Relaxed structures: P-3m1 La2O3(0001) on R-3m KErTe2(0001)

8 cells of La2O3(0001) on 6 of KErTe2(0001), with [11-20] along [1-100]; the film is strained by −2.3% and −2.3% in the plane and +3.0% along its normal. The learned potential PET-MAD placed the film on the substrate, for up to three pairs of terminations. DFT then relaxed up to 6 Å on each side of the interface, with the rest of the substrate held and the rest of the film rigid, and the same atoms of each slab alone.

The interface (18 Er, 18 K, 48 La, 72 O and 36 Te atoms), relaxed in r2SCAN+rVV10:
192
Lattice="-6.6427 -3.8352 0 6.6427 -11.5056 0 0 0 57.6" pbc="T T F"
K 2.202 -11.517 7.024
K -0.013 -7.682 7.024
K -2.227 -3.847 7.024
Te -0.033 -12.805 9.025
Te -2.247 -8.97 9.025
Te 2.25 -8.931 9.026
Te -4.461 -5.135 9.025
Te 0.036 -5.095 9.026
Te -2.178 -1.26 9.026
Er -0.017 -10.239 10.755
Er 4.442 -10.223 10.772
Er -2.231 -6.404 10.755
Er 2.228 -6.388 10.772
Er -4.446 -2.569 10.755
Er 0.013 -2.553 10.772
Te 2.214 -11.506 12.492
Te 0 -7.67 12.492
Te 4.429 -7.67 12.492
Te -2.214 -3.835 12.492
Te 2.214 -3.835 12.492
Te 0 0 12.492
K 0 -12.784 14.846
K -2.214 -8.949 14.846
K 2.214 -8.949 14.846
K -4.429 -5.114 14.846
K 0 -5.114 14.846
K -2.214 -1.278 14.846
Te 0 -10.227 17.2
Te 4.428 -10.227 17.2
Te -2.214 -6.392 17.2
Te 2.214 -6.392 17.2
Te -4.429 -2.557 17.2
Te 0 -2.557 17.2
Er 2.214 -11.506 18.899
Er 0 -7.67 18.899
Er 4.429 -7.67 18.899
Er -2.214 -3.835 18.899
Er 2.214 -3.835 18.899
Er 0 0 18.899
Te 0 -12.784 20.599
Te -2.214 -8.949 20.599
Te 2.214 -8.949 20.599
Te -4.429 -5.114 20.599
Te 0 -5.114 20.599
Te -2.214 -1.278 20.599
K 0 -10.227 22.953
K 4.428 -10.227 22.953
K -2.214 -6.392 22.953
K 2.214 -6.392 22.953
K -4.429 -2.557 22.953
K 0 -2.557 22.953
Te 2.214 -11.506 25.307
Te 0 -7.67 25.307
Te 4.429 -7.67 25.307
Te -2.214 -3.835 25.307
Te 2.214 -3.835 25.307
Te 0 0 25.307
Er -0.021 -12.795 26.99
Er -2.225 -8.949 26.991
Er 2.234 -8.94 27.035
Er -4.442 -5.128 26.994
Er 0.016 -5.102 27.039
Er -2.196 -1.268 27.036
Te -0.044 -10.252 28.701
Te 4.468 -10.207 28.741
Te -2.251 -6.41 28.705
Te 2.27 -6.36 28.735
Te -4.477 -2.584 28.701
Te 0.042 -2.531 28.743
K 2.184 -11.53 30.713
K 0.046 -7.666 30.693
K -2.238 -3.804 30.724
O 1.039 -11.892 33.391
O 0.927 -8.082 33.407
O -2.357 -2.388 33.39
O 4.26 -10.017 33.522
O -2.307 -6.138 33.483
O -2.328 -9.995 33.576
O 0.954 -4.262 33.562
O -5.663 -4.244 33.554
La -1.205 -11.938 34.038
La 5.39 -11.949 34.077
La -4.546 -6.174 34.083
La 2.083 -6.182 34.113
La 2.085 -13.832 34.169
La 2.062 -9.966 34.223
La -1.256 -8.072 34.238
La -1.234 -4.244 34.279
O -0.128 -13.776 35.679
O 3.19 -11.961 35.696
O -0.093 -10.007 35.704
O -3.451 -8.051 35.716
O 3.134 -8.08 35.704
O -0.126 -6.199 35.732
O -3.44 -4.238 35.721
O -0.177 -2.313 35.709
La 0.965 -11.92 37.249
La -2.352 -10.01 37.233
La 4.303 -9.995 37.228
La -5.674 -4.247 37.225
La 0.985 -4.245 37.246
La 0.978 -8.076 37.268
La -2.36 -6.165 37.266
La -2.352 -2.316 37.262
O 2.07 -13.84 37.948
O -1.25 -11.916 37.948
O 5.405 -11.901 37.946
O 2.093 -10.005 37.939
O -1.25 -8.093 37.941
O -1.233 -4.247 37.937
O -4.574 -6.157 37.951
O 2.088 -6.155 37.955
O 0.972 -11.916 39.736
O -2.349 -9.998 39.736
O 4.293 -9.998 39.736
O 0.972 -8.081 39.736
O -2.349 -6.163 39.736
O -5.671 -4.245 39.736
O 0.972 -4.245 39.736
O -2.349 -2.328 39.736
La 2.08 -13.834 40.431
La -1.242 -11.916 40.431
La 5.401 -11.916 40.431
La 2.08 -9.998 40.431
La -1.242 -8.081 40.431
La -4.563 -6.163 40.431
La 2.08 -6.163 40.431
La -1.242 -4.246 40.431
O -0.134 -13.834 41.974
O 3.187 -11.916 41.974
O -0.134 -9.998 41.974
O -3.455 -8.081 41.974
O 3.187 -8.081 41.974
O -0.134 -6.163 41.974
O -3.455 -4.245 41.974
O -0.134 -2.328 41.974
La 0.974 -11.916 43.519
La -2.347 -9.998 43.519
La 4.295 -9.998 43.519
La 0.974 -8.081 43.519
La -2.347 -6.163 43.519
La -5.669 -4.246 43.519
La 0.974 -4.246 43.519
La -2.347 -2.328 43.519
O 2.081 -13.834 44.214
O -1.24 -11.916 44.214
O 5.402 -11.916 44.214
O 2.081 -9.999 44.214
O -1.24 -8.081 44.214
O -4.562 -6.163 44.214
O 2.081 -6.163 44.214
O -1.24 -4.246 44.214
O 0.973 -11.914 45.982
O -2.348 -9.997 45.982
O 4.295 -9.997 45.982
O 0.973 -8.079 45.982
O -2.348 -6.162 45.982
O -5.67 -4.244 45.982
O 0.973 -4.244 45.982
O -2.348 -2.326 45.982
La 2.077 -13.835 46.69
La -1.244 -11.917 46.69
La 5.399 -11.917 46.69
La 2.077 -9.999 46.69
La -1.244 -8.082 46.69
La -4.565 -6.164 46.69
La 2.077 -6.164 46.69
La -1.244 -4.247 46.69
O -0.131 -13.826 48.229
O 3.191 -11.909 48.229
O -0.131 -9.991 48.229
O -3.452 -8.073 48.229
O 3.191 -8.073 48.229
O -0.131 -6.156 48.229
O -3.452 -4.238 48.229
O -0.131 -2.321 48.229
La 0.973 -11.916 49.797
La -2.348 -9.998 49.797
La 4.295 -9.998 49.797
La 0.973 -8.081 49.797
La -2.348 -6.163 49.797
La -5.67 -4.246 49.797
La 0.973 -4.246 49.797
La -2.348 -2.328 49.797
O 2.081 -13.833 50.484
O -1.24 -11.916 50.484
O 5.402 -11.916 50.484
O 2.081 -9.998 50.484
O -1.24 -8.08 50.484
O -4.562 -6.163 50.484
O 2.081 -6.163 50.484
O -1.24 -4.245 50.484

The strained slab of P-3m1 La2O3(0001) alone (48 La and 72 O atoms), relaxed in r2SCAN+rVV10:
120
Lattice="-6.6427 -3.8352 0 6.6427 -11.5056 0 0 0 30.24" pbc="T T F"
O 0.971 -11.917 6.633
O -2.35 -9.999 6.633
O 4.293 -9.999 6.633
O 0.971 -8.081 6.633
O -2.35 -6.164 6.633
O -5.672 -4.246 6.633
O 0.971 -4.246 6.633
O -2.35 -2.329 6.633
La 2.078 -13.835 7.303
La -1.243 -11.917 7.303
La 5.399 -11.917 7.303
La 2.078 -9.999 7.303
La -1.243 -8.082 7.303
La -4.565 -6.164 7.303
La 2.078 -6.164 7.303
La -1.243 -4.247 7.303
O -0.135 -13.835 8.855
O 3.186 -11.917 8.855
O -0.135 -9.999 8.855
O -3.457 -8.082 8.855
O 3.186 -8.082 8.855
O -0.135 -6.164 8.855
O -3.457 -4.247 8.855
O -0.135 -2.329 8.855
La 0.971 -11.917 10.392
La -2.35 -9.999 10.392
La 4.292 -9.999 10.392
La 0.971 -8.082 10.392
La -2.35 -6.164 10.392
La -5.672 -4.247 10.392
La 0.971 -4.247 10.392
La -2.35 -2.329 10.392
O 2.078 -13.835 11.091
O -1.243 -11.917 11.091
O 5.4 -11.917 11.091
O 2.078 -10 11.091
O -1.243 -8.082 11.091
O -4.564 -6.164 11.091
O 2.078 -6.164 11.091
O -1.243 -4.247 11.091
O 0.971 -11.917 12.88
O -2.35 -9.999 12.88
O 4.292 -9.999 12.88
O 0.971 -8.082 12.88
O -2.35 -6.164 12.88
O -5.672 -4.247 12.88
O 0.971 -4.247 12.88
O -2.35 -2.329 12.88
La 2.079 -13.835 13.575
La -1.243 -11.917 13.575
La 5.4 -11.917 13.575
La 2.079 -10 13.575
La -1.243 -8.082 13.575
La -4.564 -6.165 13.575
La 2.079 -6.165 13.575
La -1.243 -4.247 13.575
O -0.135 -13.835 15.118
O 3.186 -11.917 15.118
O -0.135 -10 15.118
O -3.456 -8.082 15.118
O 3.186 -8.082 15.118
O -0.135 -6.164 15.118
O -3.456 -4.247 15.118
O -0.135 -2.329 15.118
La 0.973 -11.917 16.662
La -2.348 -10 16.662
La 4.294 -10 16.662
La 0.973 -8.082 16.662
La -2.348 -6.165 16.662
La -5.67 -4.247 16.662
La 0.973 -4.247 16.662
La -2.348 -2.329 16.662
O 2.08 -13.835 17.358
O -1.241 -11.917 17.358
O 5.401 -11.917 17.358
O 2.08 -10 17.358
O -1.241 -8.082 17.358
O -4.563 -6.165 17.358
O 2.08 -6.165 17.358
O -1.241 -4.247 17.358
O 0.972 -11.916 19.126
O -2.349 -9.998 19.126
O 4.294 -9.998 19.126
O 0.972 -8.08 19.126
O -2.349 -6.163 19.126
O -5.67 -4.245 19.126
O 0.972 -4.245 19.126
O -2.349 -2.328 19.126
La 2.076 -13.836 19.834
La -1.245 -11.918 19.834
La 5.398 -11.918 19.834
La 2.076 -10.001 19.834
La -1.245 -8.083 19.834
La -4.566 -6.165 19.834
La 2.076 -6.165 19.834
La -1.245 -4.248 19.834
O -0.132 -13.827 21.373
O 3.19 -11.91 21.373
O -0.131 -9.992 21.373
O -3.453 -8.075 21.373
O 3.19 -8.075 21.373
O -0.131 -6.157 21.373
O -3.453 -4.239 21.373
O -0.132 -2.322 21.373
La 0.972 -11.917 22.941
La -2.349 -10 22.941
La 4.293 -10 22.941
La 0.972 -8.082 22.941
La -2.349 -6.165 22.941
La -5.671 -4.247 22.941
La 0.972 -4.247 22.941
La -2.349 -2.329 22.941
O 2.08 -13.834 23.628
O -1.241 -11.917 23.628
O 5.401 -11.917 23.628
O 2.08 -9.999 23.628
O -1.241 -8.082 23.628
O -4.563 -6.164 23.628
O 2.08 -6.164 23.628
O -1.241 -4.247 23.628
